Relaxed point defects in Cu2HgIn2S5 (Cm)

Each is one defect in a periodic cell, named by the atoms that it adds and removes. Nearby atoms may have rearranged, and its site needn't be the most stable one. Unless it was free, the lattice is the bulk crystal's, which may come from another functional.

One S vacancy (Cu10Hg5In10S24, charge +2), relaxed in r2SCAN:
49
Lattice="-1.4967 7.9318 5.3896 8.8499 1.983 5.4112 2.9934 3.9659 -10.7792" pbc="T T T"
Cu 2.898 4.491 -10.394
In 4.085 5.916 -7.465
S 1.816 5.871 -6.534
In 7.839 5.979 -6.385
S 5.545 5.936 -5.448
Cu 1.514 3.956 -5.329
Cu 1.401 7.43 -5.035
S 9.621 5.912 -4.707
Cu 5.147 3.95 -4.333
Cu 5.168 7.919 -4.348
S 2.979 3.96 -3.576
S 2.993 7.941 -3.586
S 2.987 11.876 -3.584
Hg 9.144 7.882 -3.085
S 6.621 3.983 -2.558
S 6.607 7.925 -2.546
S 6.495 11.871 -2.464
In 2.583 2.014 -2.072
In 2.566 5.943 -2.116
In 2.539 9.899 -2.092
S 0.311 5.967 -1.122
S 0.303 9.928 -1.08
In 6.34 5.942 -1.016
In 6.342 9.844 -0.969
S 4.078 1.966 -0.063
S 4.039 5.945 -0.072
S 4.038 9.904 -0.067
Cu 0.029 3.998 -0.041
Cu 0.022 7.941 -0.038
S 8.13 5.967 0.669
S 8.126 9.962 0.704
Cu 3.652 3.962 1.057
Cu 3.657 7.929 1.079
S 1.447 3.904 1.753
S 1.438 7.986 1.756
Hg 7.67 4.012 2.232
Hg 7.712 7.931 2.26
Hg 7.699 11.917 2.335
S 5.116 3.965 2.856
S 5.132 7.918 2.873
In 1.679 5.947 3.029
S 9.144 4.02 4.244
In 4.865 9.949 4.326
In 4.979 5.93 4.396
S 2.602 5.928 5.304
S 6.705 5.933 6.15
S 6.666 9.948 6.056
Cu 2.164 7.91 6.413
Hg 5.695 7.976 7.21

One S vacancy (Cu10Hg5In10S24, charge -2), loosely relaxed in r2SCAN:
49
Lattice="-1.4967 7.9318 5.3896 8.8499 1.983 5.4112 2.9934 3.9659 -10.7792" pbc="T T T"
In 4.124 5.936 -7.427
In 8.116 5.371 -6.684
S 1.837 5.939 -6.514
S 5.735 5.887 -5.536
Cu 1.533 3.96 -5.385
Cu 1.505 7.936 -5.355
Cu 1.498 11.888 -5.359
S 9.612 6.007 -4.694
Cu 5.182 3.945 -4.389
Cu 5.264 7.802 -4.296
S 2.977 3.947 -3.577
S 3.024 7.872 -3.601
S 3 11.883 -3.551
Hg 9.164 8.035 -3.147
S 6.635 4.021 -2.56
S 6.615 8.087 -2.446
In 2.515 1.979 -2.098
In 2.582 5.924 -2.096
In 2.621 9.858 -2.095
S 0.341 5.903 -1.083
In 6.393 6.045 -1.053
S 0.35 9.912 -1.144
S 10.63 11.881 -1.088
In 6.215 10.368 -1.043
S 4.078 1.978 -0.083
S 4.089 5.88 -0.07
Cu 0.104 7.923 -0.016
S 3.93 9.797 0.014
S 8.151 5.968 0.68
S 8.123 9.867 0.674
Cu 3.657 7.812 1.121
Cu 3.709 3.944 1.165
S 1.485 3.938 1.826
S 1.451 7.896 1.852
Hg 7.64 3.961 2.232
Hg 7.809 11.901 2.181
Hg 7.723 7.972 2.286
S 5.127 7.889 2.9
S 5.142 3.877 2.965
In 0.989 5.9 3.3
S 9.115 3.988 4.319
In 4.907 9.957 4.329
In 4.93 5.883 4.442
S 2.568 5.871 5.301
Cu 8.759 5.948 5.527
S 6.728 10.013 5.94
Cu 1.921 7.887 6.031
S 6.563 6.19 6.252
Hg 5.621 8.412 7.848

One S vacancy (Cu10Hg5In10S24, charge +1, atomic moments summing to 0.7 μB), relaxed in r2SCAN:
49
Lattice="-1.4967 7.9318 5.3896 8.8499 1.983 5.4112 2.9934 3.9659 -10.7792" pbc="T T T"
In 4.119 5.985 -7.522
S 1.847 5.865 -6.553
In 7.865 5.986 -6.399
S 5.569 5.939 -5.469
Cu 1.533 3.932 -5.359
Cu 1.431 7.433 -5.051
S 9.647 5.923 -4.716
Cu 5.185 7.934 -4.367
Cu 5.173 3.963 -4.337
S 2.995 3.967 -3.591
S 3.007 7.927 -3.573
S 3.008 11.888 -3.582
Hg 9.183 7.948 -3.111
S 6.648 3.984 -2.555
S 6.632 7.922 -2.557
S 6.572 11.885 -2.489
In 2.621 1.959 -2.144
In 2.578 5.929 -2.101
In 2.557 9.909 -2.103
S 0.349 2.054 -1.165
S 0.331 5.973 -1.094
S 0.323 9.892 -1.086
In 6.364 5.948 -1.02
In 6.364 9.859 -0.994
S 4.071 1.972 -0.074
S 4.064 5.949 -0.075
S 4.058 9.913 -0.08
Cu 0.087 3.999 0.029
Cu 0.091 7.938 0.071
Cu -0.048 0.476 0.326
S 8.15 5.962 0.671
S 8.141 9.944 0.699
Cu 3.627 3.964 1.037
Cu 3.676 7.93 1.071
S 1.474 4.006 1.826
S 1.513 7.894 1.837
Hg 7.679 4.01 2.274
Hg 7.739 7.913 2.29
Hg 7.728 11.926 2.313
S 5.122 3.952 2.814
S 5.155 7.949 2.856
In 0.703 5.958 3.366
In 4.786 5.935 4.312
In 4.875 9.952 4.347
S 2.512 5.93 5.274
S 6.663 5.894 6.001
S 6.69 9.957 6.071
Cu 2.192 7.897 6.405
Hg 5.835 7.91 7.225

One S vacancy (Cu10Hg5In10S24, charge -1, atomic moments summing to 0.7 μB), relaxed in r2SCAN:
49
Lattice="-1.4967 7.9318 5.3896 8.8499 1.983 5.4112 2.9934 3.9659 -10.7792" pbc="T T T"
In 4.134 5.941 -7.441
In 8.104 5.498 -6.665
S 1.852 5.934 -6.51
S 5.75 5.87 -5.539
Cu 1.534 3.956 -5.383
Cu 1.528 7.922 -5.366
Cu 1.515 11.888 -5.359
S 9.631 5.997 -4.697
Cu 5.175 3.956 -4.352
Cu 5.265 7.807 -4.313
S 2.978 3.955 -3.58
S 3.036 7.879 -3.601
S 2.999 11.878 -3.546
Hg 9.219 8.012 -3.148
S 6.641 4.001 -2.534
S 6.653 8.045 -2.481
In 2.516 1.994 -2.096
In 2.566 5.93 -2.099
In 2.609 9.856 -2.091
S 0.316 5.921 -1.093
S 0.339 9.896 -1.116
In 6.327 10.248 -1.08
S 10.599 11.887 -1.103
In 6.379 6.026 -1.035
S 4.065 1.986 -0.075
S 4.073 5.913 -0.075
Cu 0.036 7.917 0.017
S 4.017 9.857 -0.028
S 8.154 5.97 0.68
S 8.149 9.907 0.678
Cu 3.675 3.965 1.135
Cu 3.664 7.87 1.095
S 1.467 3.951 1.825
S 1.466 7.928 1.842
Hg 7.674 3.983 2.245
Hg 7.782 11.927 2.222
Hg 7.709 7.973 2.268
S 5.139 3.888 2.918
S 5.127 7.899 2.897
In 0.976 5.931 3.272
S 9.116 3.992 4.333
In 4.901 5.886 4.422
In 4.896 9.941 4.36
S 2.548 5.873 5.284
Cu 8.762 5.964 5.517
Cu 1.913 7.889 6.026
S 6.665 9.923 6.058
S 6.546 6.172 6.239
Hg 5.602 8.227 7.874

One S vacancy (Cu10Hg5In10S24, charge -3, atomic moments summing to 0.7 μB), relaxed in r2SCAN:
49
Lattice="-1.4967 7.9318 5.3896 8.8499 1.983 5.4112 2.9934 3.9659 -10.7792" pbc="T T T"
In 4.101 5.956 -7.401
In 7.991 5.432 -6.595
S 1.81 5.953 -6.499
Cu 1.519 3.973 -5.364
S 5.583 5.962 -5.423
Cu 1.535 11.867 -5.354
S 9.657 6.014 -4.683
Cu 5.167 3.953 -4.359
Cu 5.215 7.892 -4.235
S 2.973 3.958 -3.562
S 2.976 7.924 -3.579
S 3.024 11.905 -3.533
Hg 9.149 8.017 -3.156
S 6.65 3.985 -2.555
S 6.628 8.041 -2.432
In 2.559 1.968 -2.108
In 2.601 5.953 -2.096
In 2.622 9.897 -2.053
In 6.26 10.427 -1.191
S 0.322 1.981 -1.1
S 0.356 5.929 -1.11
In 6.417 6.006 -1.054
S 0.34 9.928 -1.13
S 10.615 11.899 -1.126
S 4.106 1.988 -0.088
S 4.099 5.888 -0.07
Cu -0.002 3.958 0.044
Cu 0.1 7.929 -0.011
S 3.972 9.829 0.011
Cu 10.332 9.953 0.04
S 8.097 9.894 0.639
S 8.14 5.933 0.716
Cu 3.67 7.843 1.1
Cu 3.722 3.949 1.16
S 1.497 3.945 1.828
S 1.47 7.891 1.846
Hg 7.726 7.997 2.244
Hg 7.821 11.9 2.171
Hg 7.66 3.868 2.254
S 5.131 7.892 2.894
S 5.152 3.876 2.954
In 0.979 5.907 3.316
In 4.943 5.874 4.419
In 4.951 9.94 4.354
S 2.583 5.899 5.309
S 6.741 9.955 5.987
S 6.66 6.078 6.146
Cu 1.984 7.912 6.098
Hg 5.333 8.132 7.719

One Cu vacancy (Cu9Hg5In10S25, charge -1), relaxed in r2SCAN:
49
Lattice="-1.4967 7.9318 5.3896 8.8499 1.983 5.4112 2.9934 3.9659 -10.7792" pbc="T T T"
Cu 3.01 3.963 -10.729
In 4.048 5.904 -7.525
In 7.836 5.922 -6.433
S 5.536 5.923 -5.476
Cu 1.521 3.957 -5.365
Cu 1.514 7.933 -5.361
S 9.609 5.976 -4.715
Cu 5.157 7.915 -4.361
Cu 5.16 3.947 -4.322
S 2.968 3.957 -3.575
S 2.971 7.929 -3.574
S 2.96 11.887 -3.58
Hg 9.207 7.979 -3.123
S 6.636 3.971 -2.532
S 6.615 7.937 -2.532
S 6.583 11.896 -2.547
In 2.587 1.98 -2.068
In 2.555 5.948 -2.114
In 2.553 9.948 -2.126
S 0.308 1.975 -1.108
S 0.307 5.935 -1.108
S 10.649 7.927 -1.08
S 10.647 11.892 -1.092
In 6.346 5.956 -1.02
In 6.343 9.95 -1.034
S 4.055 2.015 -0.08
S 4.044 5.957 -0.08
S 4.041 9.897 -0.078
Cu 0.021 3.956 0.03
Cu 0.022 7.915 0.03
S 8.129 5.956 0.68
S 8.121 9.915 0.683
Cu 3.673 3.971 1.058
Cu 3.651 7.927 1.08
S 1.472 3.956 1.815
S 1.463 7.926 1.822
Hg 7.732 3.953 2.262
Hg 7.687 7.946 2.28
Hg 7.73 11.933 2.26
S 5.146 3.964 2.858
S 5.119 7.928 2.871
In 1.081 5.931 3.312
S 9.154 11.88 4.311
In 4.811 5.93 4.388
In 4.819 9.924 4.387
S 2.549 5.91 5.303
S 6.63 5.979 6.064
S 6.633 9.896 6.063
Hg 6.123 7.945 7.709

One Hg vacancy (Cu10Hg4In10S25, charge -2), relaxed in r2SCAN:
49
Lattice="-1.4967 7.9318 5.3896 8.8499 1.983 5.4112 2.9934 3.9659 -10.7792" pbc="T T T"
In 4.05 5.957 -7.493
In 7.884 5.893 -6.456
S 5.569 5.95 -5.472
Cu 1.506 3.946 -5.36
Cu 1.527 7.99 -5.446
S 9.618 6.01 -4.687
Cu 5.175 3.96 -4.33
Cu 5.172 7.952 -4.327
S 2.978 3.955 -3.572
S 2.962 7.93 -3.601
S 2.935 11.903 -3.585
Hg 9.288 8.158 -3.215
S 6.72 11.903 -2.56
S 6.622 3.952 -2.503
S 6.64 7.935 -2.519
In 2.545 1.958 -2.094
In 2.56 5.956 -2.115
In 2.549 9.917 -2.116
S 10.528 11.905 -1.21
S 0.316 5.939 -1.116
S 10.642 7.912 -1.088
In 6.376 9.985 -1.073
In 6.372 5.963 -1.009
S 4.052 1.97 -0.079
S 4.054 5.931 -0.078
S 4.062 9.9 -0.092
S 8.122 5.909 0.72
S 8.134 9.909 0.68
Cu 3.664 3.946 1.094
Cu 3.648 7.92 1.068
S 1.46 3.97 1.812
S 1.452 7.916 1.807
Hg 7.778 3.746 2.205
Hg 7.726 11.942 2.234
Hg 7.681 7.939 2.273
S 5.146 3.972 2.882
S 5.105 7.927 2.872
In 0.924 5.94 3.326
S 9.141 3.983 4.313
S 9.144 11.862 4.309
In 4.903 5.936 4.443
In 4.912 9.9 4.449
S 2.55 5.962 5.292
Cu 8.767 5.96 5.466
Cu 8.765 9.885 5.47
S 6.592 6.196 6.158
S 6.59 9.683 6.17
Cu 2.169 7.927 6.527
Cu 7.359 9.864 10.762

One Hg vacancy (Cu10Hg4In10S25, charge -1, atomic moments summing to 0.9 μB), loosely relaxed in r2SCAN:
49
Lattice="-1.4967 7.9318 5.3896 8.8499 1.983 5.4112 2.9934 3.9659 -10.7792" pbc="T T T"
In 4.057 5.961 -7.488
In 7.88 5.895 -6.472
S 5.572 5.939 -5.479
Cu 1.548 8.023 -5.472
Cu 1.502 3.945 -5.371
S 9.591 6.012 -4.669
Cu 5.176 3.955 -4.33
Cu 5.174 7.939 -4.322
S 2.975 3.947 -3.579
S 2.962 7.913 -3.606
S 2.944 11.893 -3.591
Hg 9.26 8.166 -3.199
S 6.742 11.901 -2.564
S 6.619 3.947 -2.509
S 6.636 7.929 -2.526
In 2.575 1.963 -2.089
In 2.567 5.936 -2.112
In 2.551 9.902 -2.115
S 10.552 11.946 -1.162
S 0.315 5.928 -1.123
S 10.641 7.922 -1.078
In 6.372 9.981 -1.082
In 6.369 5.958 -1.014
S 4.058 1.969 -0.067
S 4.054 5.933 -0.079
S 4.06 9.898 -0.099
S 8.122 5.909 0.718
S 8.127 9.904 0.678
Cu 3.658 3.951 1.094
Cu 3.651 7.922 1.064
S 1.449 3.977 1.816
S 1.454 7.918 1.809
Hg 7.744 3.754 2.179
Hg 7.709 11.924 2.237
Hg 7.671 7.93 2.268
S 5.142 3.98 2.88
S 5.104 7.929 2.869
In 0.968 5.951 3.333
S 9.143 3.993 4.282
S 9.142 11.857 4.306
In 4.909 5.945 4.438
In 4.915 9.896 4.452
S 2.56 5.954 5.303
Cu 8.835 1.984 5.394
Cu 8.742 5.944 5.465
Cu 8.765 9.878 5.463
S 6.59 6.198 6.174
S 6.599 9.679 6.176
Cu 2.181 7.919 6.544

One In vacancy (Cu10Hg5In9S25, charge -3), loosely relaxed in r2SCAN:
49
Lattice="-1.4967 7.9318 5.3896 8.8499 1.983 5.4112 2.9934 3.9659 -10.7792" pbc="T T T"
In 4.075 5.969 -7.486
In 7.876 6.035 -6.484
S 1.814 9.931 -6.521
S 5.564 5.937 -5.464
Cu 1.504 3.942 -5.365
Cu 1.519 7.943 -5.377
S 9.609 5.96 -4.697
Cu 5.182 7.994 -4.355
Cu 5.173 3.954 -4.324
S 2.971 3.949 -3.575
S 2.977 7.921 -3.577
S 2.97 11.915 -3.589
Hg 9.356 8.18 -3.233
S 6.613 3.947 -2.497
S 6.645 7.918 -2.518
S 6.656 11.911 -2.528
In 2.551 1.936 -2.106
In 2.542 5.944 -2.1
In 2.569 9.926 -2.133
S 10.653 7.913 -1.092
In 6.373 5.955 -0.991
In 6.379 9.935 -1.05
S 4.044 1.982 -0.086
S 4.045 5.939 -0.08
S 4.058 9.9 -0.101
S 8.137 5.943 0.725
S 8.131 9.875 0.699
Cu 3.693 3.941 1.137
Cu 3.673 7.937 1.128
S 1.456 3.98 1.827
S 1.442 7.894 1.806
Hg 7.684 11.915 2.228
Hg 7.453 3.953 2.359
Hg 7.461 7.908 2.358
S 5.048 4.068 2.944
S 5.049 7.832 2.924
In 1.192 5.939 3.438
S 9.152 3.994 4.278
S 9.145 7.907 4.281
In 4.865 9.782 4.348
S 9.163 11.878 4.278
S 2.676 5.942 5.313
Cu 8.848 2.011 5.411
Cu 8.833 9.889 5.424
Cu 8.754 5.96 5.519
S 6.502 5.957 5.866
S 6.613 9.969 6.09
Cu 2.19 7.862 6.419
Hg 6.409 7.757 7.514

One In vacancy (Cu10Hg5In9S25, charge -2, atomic moments summing to 0.9 μB), loosely relaxed in r2SCAN:
49
Lattice="-1.4967 7.9318 5.3896 8.8499 1.983 5.4112 2.9934 3.9659 -10.7792" pbc="T T T"
In 4.079 5.97 -7.48
S 1.809 5.931 -6.503
In 7.885 6.04 -6.483
S 1.814 9.938 -6.523
S 5.571 5.934 -5.462
Cu 1.503 3.94 -5.372
Cu 1.513 7.944 -5.384
S 9.609 5.955 -4.69
Cu 5.183 7.986 -4.358
Cu 5.176 3.949 -4.323
S 2.973 3.948 -3.584
S 2.98 7.918 -3.583
S 2.961 11.907 -3.592
Hg 9.358 8.173 -3.233
S 6.615 3.946 -2.499
S 6.659 7.917 -2.519
S 6.673 11.914 -2.524
In 2.549 1.953 -2.112
In 2.547 5.935 -2.106
In 2.576 9.915 -2.12
S 0.32 9.89 -1.131
In 6.38 5.952 -0.995
In 6.387 9.929 -1.047
S 4.048 1.987 -0.088
S 4.049 5.937 -0.086
S 4.068 9.896 -0.097
S 8.14 5.946 0.724
S 8.135 9.87 0.704
Cu 3.68 3.938 1.134
Cu 3.684 7.934 1.13
S 1.451 3.985 1.829
S 1.451 7.907 1.803
Hg 7.68 11.906 2.236
Hg 7.44 3.968 2.342
Hg 7.45 7.902 2.352
S 5.031 4.078 2.944
S 5.042 7.826 2.939
In 1.184 5.954 3.422
S 9.142 3.993 4.267
S 9.148 7.901 4.272
In 4.882 9.787 4.346
Cu 8.835 2.013 5.407
S 2.634 5.955 5.354
Cu 8.834 9.878 5.421
Cu 8.749 5.951 5.513
S 6.501 5.95 5.864
S 6.619 9.97 6.101
Cu 2.181 7.888 6.444
Hg 6.409 7.76 7.507

One interstitial S atom (Cu10Hg5In10S26, charge -2), loosely relaxed in r2SCAN:
51
Lattice="-1.4967 7.9318 5.3896 8.8499 1.983 5.4112 2.9934 3.9659 -10.7792" pbc="T T T"
Cu 3.045 3.976 -10.721
S 4.42 4.107 -8.903
In 4.277 6.22 -7.319
S 1.918 5.976 -6.455
S 1.904 9.948 -6.479
In 7.904 5.917 -6.388
S 5.435 8.203 -6.032
S 5.748 5.113 -5.593
Cu 1.562 3.963 -5.436
Cu 1.539 7.98 -5.405
S 9.669 5.924 -4.665
Cu 5.112 3.592 -4.048
Cu 5.028 8.014 -3.872
S 2.924 3.902 -3.582
S 2.842 7.947 -3.494
Hg 9.377 7.946 -3.083
S 6.785 11.896 -2.541
S 6.707 7.895 -2.448
S 6.596 3.715 -2.348
In 2.526 1.914 -2.097
In 2.553 5.891 -2.105
In 2.548 10.026 -2.097
In 6.357 5.835 -1.033
In 6.303 9.964 -1.036
S 3.897 2.36 -0.064
S 4.058 5.986 -0.13
S 4.026 9.704 -0.102
Cu 0.043 7.889 -0.042
S 8.182 5.907 0.606
S 8.155 10.01 0.588
Cu 3.53 4.201 1.18
Cu 3.652 7.852 1.157
S 1.318 4.053 1.666
S 1.445 7.904 1.76
Hg 7.758 3.829 2.058
Hg 7.799 8.007 2.097
Hg 7.561 11.894 2.292
S 5.333 7.753 2.695
S 5.201 3.866 2.767
In 1.258 5.966 3.417
S 9.078 3.888 4.192
S 9.131 7.887 4.212
S 9.13 11.879 4.27
In 4.78 5.747 4.359
In 4.608 9.435 4.433
S 3.027 7.339 4.915
Cu 8.823 5.885 5.271
S 6.604 9.756 5.925
S 6.636 5.862 6.002
Cu 2.094 8.368 6.712
Hg 6.409 7.858 7.646

One interstitial S atom (Cu10Hg5In10S26, charge -1, atomic moments summing to 0.8 μB), loosely relaxed in r2SCAN:
51
Lattice="-1.4967 7.9318 5.3896 8.8499 1.983 5.4112 2.9934 3.9659 -10.7792" pbc="T T T"
Cu 3.016 3.977 -10.711
S 4.425 4.09 -8.886
In 4.226 6.183 -7.364
S 1.916 5.952 -6.46
In 7.791 6.02 -6.352
S 1.903 9.928 -6.441
S 5.579 8.317 -6.045
Cu 1.621 3.927 -5.436
Cu 1.609 7.933 -5.361
S 5.587 5.45 -5.278
S 9.617 5.951 -4.684
Cu 5.148 3.593 -4.116
Cu 5.164 7.417 -4.07
S 2.943 3.856 -3.558
S 2.981 7.87 -3.522
Hg 9.357 7.939 -3.081
S 6.719 7.841 -2.469
S 6.682 11.944 -2.465
S 6.633 3.756 -2.396
In 2.556 1.859 -2.068
In 2.538 5.857 -2.11
In 2.581 9.945 -2.148
In 6.374 9.9 -1.055
In 6.383 5.827 -1.001
S 4.064 5.996 -0.125
S 4.072 9.782 -0.123
S 3.952 2.365 -0.01
S 8.235 5.876 0.61
S 8.198 9.952 0.598
Cu 3.64 7.9 1.097
Cu 3.548 4.21 1.191
S 1.313 4.034 1.645
S 1.413 7.92 1.674
Hg 7.766 3.852 2.131
Hg 7.766 7.935 2.097
Hg 7.629 11.882 2.231
S 5.292 7.821 2.697
S 5.245 3.921 2.766
In 1.186 5.979 3.332
S 9.112 3.901 4.24
S 9.118 7.876 4.204
S 9.168 11.862 4.219
In 4.749 5.848 4.355
In 4.682 9.573 4.413
S 2.827 7.374 4.861
Cu 8.74 5.897 5.308
Cu 8.828 9.871 5.309
S 6.604 9.763 5.988
S 6.55 5.917 6.057
Cu 2.104 8.393 6.708
Hg 6.314 7.902 7.722

One interstitial Cu atom (Cu11Hg5In10S25, charge +1), relaxed in r2SCAN:
51
Lattice="-1.4967 7.9318 5.3896 8.8499 1.983 5.4112 2.9934 3.9659 -10.7792" pbc="T T T"
Cu 3.004 3.965 -10.744
In 4.019 5.952 -7.506
In 7.783 5.928 -6.399
S 5.494 5.935 -5.471
Cu 1.525 3.977 -5.408
Cu 1.506 7.915 -5.373
S 9.609 5.987 -4.753
Cu 5.113 7.926 -4.361
Cu 5.124 3.956 -4.342
S 2.945 3.953 -3.612
S 2.943 7.918 -3.599
S 2.943 11.905 -3.583
Hg 9.166 7.956 -3.141
S 6.598 3.971 -2.557
S 6.584 7.941 -2.58
S 6.572 11.902 -2.558
In 2.534 1.986 -2.142
In 2.542 5.935 -2.144
In 2.595 9.906 -2.142
S 0.318 1.982 -1.059
S 0.312 5.919 -1.105
In 6.309 5.97 -1.056
S 10.618 7.932 -1.115
S 10.635 11.896 -1.054
In 6.311 9.904 -1.043
S 3.999 1.983 -0.098
S 4.015 5.939 -0.11
S 4.02 9.907 -0.089
Cu 0.002 3.967 0.043
Cu 0.025 7.897 0.014
Cu 8.846 3.964 0.405
S 8.117 9.885 0.642
S 8.076 6.032 0.678
Cu 3.596 3.967 1.008
Cu 3.611 7.919 1.016
S 1.44 3.968 1.813
S 1.446 7.927 1.803
Hg 7.657 11.917 2.145
Hg 7.624 8.108 2.397
Hg 7.451 4.035 2.611
S 5.062 7.928 2.813
S 4.985 3.98 2.858
In 1.021 5.95 3.269
S 9.137 11.873 4.202
In 4.792 9.918 4.338
In 4.784 5.995 4.394
S 2.492 5.953 5.308
S 6.609 5.978 6.045
S 6.569 9.834 6.052
Cu 2.118 7.94 6.43
Hg 6.146 7.818 7.77

One interstitial Hg atom (Cu10Hg6In10S25, charge +2), loosely relaxed in r2SCAN:
51
Lattice="-1.4967 7.9318 5.3896 8.8499 1.983 5.4112 2.9934 3.9659 -10.7792" pbc="T T T"
In 4.114 5.97 -7.496
S 1.867 6.009 -6.547
S 1.852 9.918 -6.444
In 7.78 5.868 -6.325
Cu 1.637 4.018 -5.467
S 5.519 5.946 -5.415
Cu 1.539 7.929 -5.36
Cu 1.58 11.856 -5.29
S 9.661 5.969 -4.735
Cu 5.227 3.943 -4.315
Cu 5.169 7.949 -4.336
S 3.023 3.957 -3.652
S 3 7.927 -3.609
S 3.026 11.904 -3.534
Hg 9.259 7.939 -3.129
S 6.679 7.991 -2.612
S 6.709 3.962 -2.549
S 6.616 11.901 -2.53
In 2.691 1.994 -2.196
In 2.63 5.933 -2.182
In 2.68 9.893 -2.118
S 0.393 9.923 -1.187
S 0.421 5.9 -1.115
In 6.354 6.021 -1.148
In 6.374 9.894 -1.012
S 0.565 1.987 -0.893
S 4.084 1.985 -0.1
S 4.103 5.934 -0.14
Cu 0.143 7.933 -0.071
S 4.094 9.896 -0.058
Cu 0.097 4.017 0.122
S 8.209 6.242 0.54
Hg 8.348 3.912 0.734
S 8.168 9.857 0.675
Cu 3.703 3.977 0.977
Cu 3.654 7.889 0.985
S 1.49 7.924 1.767
S 1.578 4.003 1.859
Hg 7.799 11.876 2.187
Hg 7.657 8.095 2.465
S 5.107 7.859 2.77
S 5.004 3.973 2.917
In 1.08 5.979 3.282
Hg 7.337 4.014 3.438
In 4.815 9.858 4.239
In 4.774 6.037 4.463
S 2.504 5.983 5.348
S 6.672 9.523 5.895
S 6.665 5.99 6.057
Cu 2.18 7.972 6.453
Hg 6.151 7.762 7.878

One interstitial Hg atom (Cu10Hg6In10S25, charge +1, atomic moments summing to 0.7 μB), loosely relaxed in r2SCAN:
51
Lattice="-1.4967 7.9318 5.3896 8.8499 1.983 5.4112 2.9934 3.9659 -10.7792" pbc="T T T"
In 4.082 5.96 -7.523
S 1.848 5.966 -6.541
S 1.82 9.903 -6.47
In 7.785 5.893 -6.356
S 5.512 5.932 -5.455
Cu 1.576 3.976 -5.443
Cu 1.526 7.904 -5.373
Cu 1.548 11.818 -5.265
S 9.626 5.984 -4.722
Cu 5.152 7.932 -4.376
Cu 5.223 3.934 -4.344
S 3.041 3.959 -3.653
S 2.992 7.916 -3.617
S 3.03 11.877 -3.526
Hg 9.198 7.966 -3.101
S 6.682 3.975 -2.577
S 6.627 7.977 -2.624
S 6.635 11.919 -2.541
In 2.564 1.986 -2.187
In 2.604 5.924 -2.186
In 2.688 9.874 -2.12
S 0.391 9.904 -1.237
S 0.385 5.903 -1.147
In 6.339 5.989 -1.136
In 6.404 9.901 -1.042
S 0.527 1.992 -0.724
S 4.071 5.931 -0.155
S 4.047 1.983 -0.128
Cu 0.137 7.907 -0.057
S 4.112 9.884 -0.076
Cu 0.05 4.058 0.149
S 8.107 6.224 0.511
S 8.167 9.888 0.672
Cu 3.698 3.968 0.966
Cu 3.693 7.884 0.995
Hg 9.082 3.921 1.201
S 1.537 7.901 1.778
S 1.569 4.014 1.868
Hg 7.742 11.885 2.172
Hg 7.658 7.969 2.361
S 5.103 7.889 2.793
S 4.997 3.99 2.906
In 1.073 5.98 3.303
Hg 7.364 3.996 3.367
In 4.797 9.918 4.255
In 4.797 6.048 4.453
S 2.514 5.98 5.345
S 6.629 9.579 5.808
S 6.636 5.97 6.091
Cu 2.185 7.974 6.452
Hg 6.208 7.988 7.743

One interstitial In atom (Cu10Hg5In11S25, charge +3), loosely relaxed in r2SCAN:
51
Lattice="-1.4967 7.9318 5.3896 8.8499 1.983 5.4112 2.9934 3.9659 -10.7792" pbc="T T T"
In 4.077 5.902 -7.493
S 1.833 9.863 -6.467
S 1.832 5.894 -6.444
In 7.853 5.798 -6.295
Cu 1.644 3.909 -5.381
S 5.531 5.906 -5.445
Cu 1.563 7.891 -5.344
S 9.737 6.004 -4.75
Cu 5.184 3.918 -4.348
Cu 5.172 7.902 -4.344
S 3.005 7.883 -3.587
S 2.938 11.905 -3.643
S 3.034 3.858 -3.493
Hg 9.247 7.897 -3.07
S 6.672 3.948 -2.579
S 6.668 7.924 -2.586
S 6.659 11.832 -2.498
In 2.666 9.902 -2.175
In 2.583 5.95 -2.1
In 2.901 1.935 -1.76
S 0.405 1.945 -1.379
S 0.348 9.835 -1.209
S 0.336 5.843 -1.094
In 6.311 5.953 -1.145
In 6.366 9.845 -1.005
S 4.071 5.902 -0.061
S 4.059 9.875 -0.092
Cu 0.034 7.799 -0.008
S 4.301 1.969 0.179
S 8.112 6.011 0.677
S 8.185 9.889 0.667
Cu 3.69 7.904 1.037
Cu 3.562 3.977 1.094
In 9.67 3.884 1.464
S 1.376 3.89 1.746
S 1.535 7.958 1.884
Hg 6.8 4.518 2.113
Hg 7.73 11.962 2.128
Hg 7.66 8.202 2.418
S 5.111 7.903 2.886
S 4.753 3.954 3.091
In 1.051 5.863 3.252
In 4.998 9.938 4.346
In 4.754 6.045 4.569
Cu -1.418 7.967 5.242
Cu 8.846 5.799 5.311
S 2.445 5.95 5.35
S 6.666 5.897 6.07
S 6.62 9.905 6.203
Cu 2.151 7.891 6.548
Hg 6.225 7.753 7.756

One interstitial In atom (Cu10Hg5In11S25, charge +1), loosely relaxed in r2SCAN:
51
Lattice="-1.4967 7.9318 5.3896 8.8499 1.983 5.4112 2.9934 3.9659 -10.7792" pbc="T T T"
In 4.056 5.912 -7.647
In 7.777 5.887 -6.421
S 5.471 5.907 -5.54
Cu 1.52 7.846 -5.418
Cu 1.522 11.72 -5.371
S 9.635 5.965 -4.813
Cu 5.09 7.915 -4.477
Cu 5.081 3.912 -4.433
S 2.891 3.906 -3.674
S 2.953 7.864 -3.645
S 3.015 11.743 -3.527
Hg 9.194 7.865 -3.149
S 6.641 3.901 -2.731
S 6.594 7.981 -2.731
S 6.603 11.879 -2.569
In 2.662 1.938 -2.156
In 2.488 5.888 -2.214
In 2.561 9.793 -2.106
In 6.201 5.951 -1.387
S 10.674 7.893 -1.172
In 6.332 9.866 -1.091
S 10.654 11.802 -1.103
S 0.983 1.798 -0.43
S 4.231 1.913 -0.165
S 4.006 5.89 -0.222
Cu 10.358 5.921 -0.09
S 4.05 9.834 -0.107
S 8.031 5.935 0.256
S 8.14 9.852 0.579
Cu 3.57 3.888 0.81
Cu 3.62 7.842 0.962
In 7.187 4.071 1.695
S 1.45 7.915 1.727
S 1.464 4.073 1.825
Hg 7.668 7.803 2.049
Hg 7.766 11.866 2.121
S 4.839 3.871 2.747
S 5.127 7.828 2.714
In 1.068 6.018 3.306
Hg 8.106 5.09 3.85
S 9.066 8.056 4.172
In 4.933 9.849 4.162
S 9.126 11.874 4.206
In 4.813 5.902 4.275
S 2.552 5.963 5.286
Cu 8.813 9.98 5.405
Cu 8.673 6.628 5.867
S 6.584 9.964 6.033
S 6.49 6.01 6.105
Cu 2.177 7.93 6.422
Hg 6.136 8.063 7.762
